Relaxed surfaces of BaIr2Be2 (Fddd)

Miller indices refer to the conventional cell with roughly a = 6.4 Å, b = 9.9 Å, c = 11.3 Å. A slab's termination, or an adsorbate's site, needn't be the most stable one. Unless it was free, the lattice is the bulk crystal's, which may come from another functional.

A (111) slab (6 Ba, 12 Be and 12 Ir atoms), relaxed in r2SCAN:
30
Lattice="5.867 0 0 -1.6117 6.3669 0 0 0 28.9288" pbc="T T F"
Ba 2.982 2.494 7.865
Ir -0.047 3.938 8.616
Be 1.564 5.447 8.604
Be 0.286 1.974 9.503
Ir 1.607 0.229 9.644
Ir 4.617 0.3 9.644
Be 4.332 4.907 9.911
Ir 4.534 2.855 10.904
Be 3.039 1.185 11.047
Ba 1.596 4.212 11.511
Ba 0.289 0.473 12.676
Be 4.677 3.486 13.068
Ir 3.196 1.799 13.239
Be 1.76 6.163 14.241
Ir 0.291 4.448 14.452
Ir 3.222 4.467 14.477
Be 1.753 2.752 14.687
Ir 1.929 0.75 15.69
Be -1.164 5.429 15.86
Ba 4.837 2.075 16.253
Ba 1.918 4.703 17.418
Be 2.086 1.364 17.882
Ir -1.021 6.06 18.024
Be -0.819 4.008 19.018
Ir 0.508 2.249 19.285
Ir 3.518 2.32 19.285
Be 4.839 0.574 19.426
Be 1.949 3.469 20.325
Ir 3.56 4.978 20.313
Ba 2.144 0.054 21.064

A (101) slab (8 Ba, 16 Be and 16 Ir atoms), relaxed in r2SCAN:
40
Lattice="6.5677 0 0 0 9.9931 0 0 0 25.3131" pbc="T T F"
Ir 3.829 0.276 7.995
Ir 0.545 2.222 7.995
Ba 4.966 4.851 8.48
Ba 1.682 7.641 8.48
Be 1.844 0.678 8.908
Be 5.128 1.82 8.908
Be 1.473 3.952 8.885
Be 4.757 8.539 8.885
Ir 3.074 2.512 9.343
Ir 6.358 9.979 9.343
Ir 2.456 5.04 10.474
Ir 5.74 7.451 10.474
Be 0.449 5.707 11.071
Be 3.733 6.784 11.071
Be 3.801 3.308 11.268
Be 0.517 9.184 11.268
Ba 3.722 0.035 11.448
Ba 0.438 2.464 11.448
Ir 5.016 5.026 11.922
Ir 1.732 7.465 11.922
Ir 0.921 0.03 13.392
Ir 4.205 2.469 13.392
Ba 2.215 5.031 13.865
Ba 5.499 7.46 13.865
Be 5.42 4.187 14.045
Be 2.136 8.304 14.045
Be 5.488 0.71 14.242
Be 2.204 1.788 14.242
Ir 3.481 0.044 14.839
Ir 0.197 2.455 14.839
Ir 6.147 4.983 15.97
Ir 2.863 7.509 15.97
Be 1.179 3.543 16.428
Be 4.092 5.675 16.405
Be 0.808 6.817 16.405
Be 4.463 8.949 16.428
Ba 4.255 2.644 16.833
Ba 0.971 9.847 16.833
Ir 2.108 5.273 17.318
Ir 5.392 7.219 17.318

A (110) slab (8 Ba, 16 Be and 16 Ir atoms), relaxed in r2SCAN:
40
Lattice="5.867 0 0 0 11.6068 0 0 0 25.4756" pbc="T T F"
Be 3.026 0.036 8.156
Be 0.092 2.865 8.156
Ba 1.664 5.637 8.722
Ba 4.598 8.872 8.722
Ir 4.512 1.42 8.868
Ir 1.579 1.481 8.868
Ir 4.455 4.273 8.962
Ir 1.521 10.235 8.962
Be 0.116 0.084 9.852
Be 3.05 2.818 9.852
Be 4.835 5.755 10.514
Be 1.901 8.753 10.514
Ir 3.296 7.222 11.263
Ir 0.363 7.286 11.263
Ba 3.211 0.04 11.495
Ba 0.277 2.861 11.495
Ir 3.261 4.338 11.515
Ir 0.328 10.17 11.515
Be 1.743 5.817 12.201
Be 4.677 8.691 12.201
Be 0.448 0.014 13.274
Be 3.382 2.888 13.274
Ir 1.864 4.367 13.96
Ba 4.848 5.844 13.981
Ba 1.915 8.665 13.981
Ir 4.797 10.142 13.96
Ir 4.762 1.419 14.213
Ir 1.829 1.483 14.213
Be 0.29 2.95 14.962
Be 3.224 11.558 14.962
Be 2.075 5.887 15.624
Be 5.009 8.621 15.624
Ir 0.671 4.432 16.514
Ir 3.604 10.077 16.514
Ir 3.546 7.224 16.607
Ir 0.613 7.285 16.607
Ba 3.461 3.068 16.753
Ba 0.527 11.44 16.753
Be 5.033 5.84 17.32
Be 2.1 8.669 17.32

A (100) slab (8 Ba, 16 Be and 16 Ir atoms), relaxed in r2SCAN:
40
Lattice="7.658 0 0 -1.1378 7.573 0 0 0 26.5627" pbc="T T F"
Ba 0 0 7.931
Ir 4.409 2.569 7.851
Ir 2.111 5.004 7.851
Be 2.345 2.889 8.288
Be 4.176 4.684 8.288
Ir 2.704 0.936 9.349
Ir 3.816 6.637 9.349
Be 4.961 1.338 9.538
Ba -0.569 3.786 9.463
Be 1.56 6.235 9.538
Be 1.161 1.335 10.893
Be 5.36 6.238 10.893
Ir 6.587 0.95 10.957
Ir -0.067 6.623 10.957
Ba 3.26 3.786 11.082
Ba 3.829 0 12.504
Be 5.971 2.501 12.484
Ir 0.547 2.809 12.498
Ir 5.973 4.764 12.498
Be 0.55 5.072 12.484
Ba 0 0 14.059
Be 2.142 2.501 14.079
Ir 4.376 2.809 14.065
Ir 2.144 4.764 14.065
Be 4.378 5.072 14.079
Ba -0.569 3.786 15.48
Ir 2.758 0.95 15.606
Ir 3.762 6.623 15.606
Be 4.99 1.335 15.669
Be 1.531 6.238 15.669
Be 1.132 1.338 17.024
Be 5.389 6.235 17.024
Ba 3.26 3.786 17.1
Ir 6.533 0.936 17.214
Ir -0.013 6.637 17.214
Be 6.174 2.889 18.275
Be 0.347 4.684 18.275
Ba 3.829 0 18.632
Ir 0.58 2.569 18.712
Ir 5.94 5.004 18.712
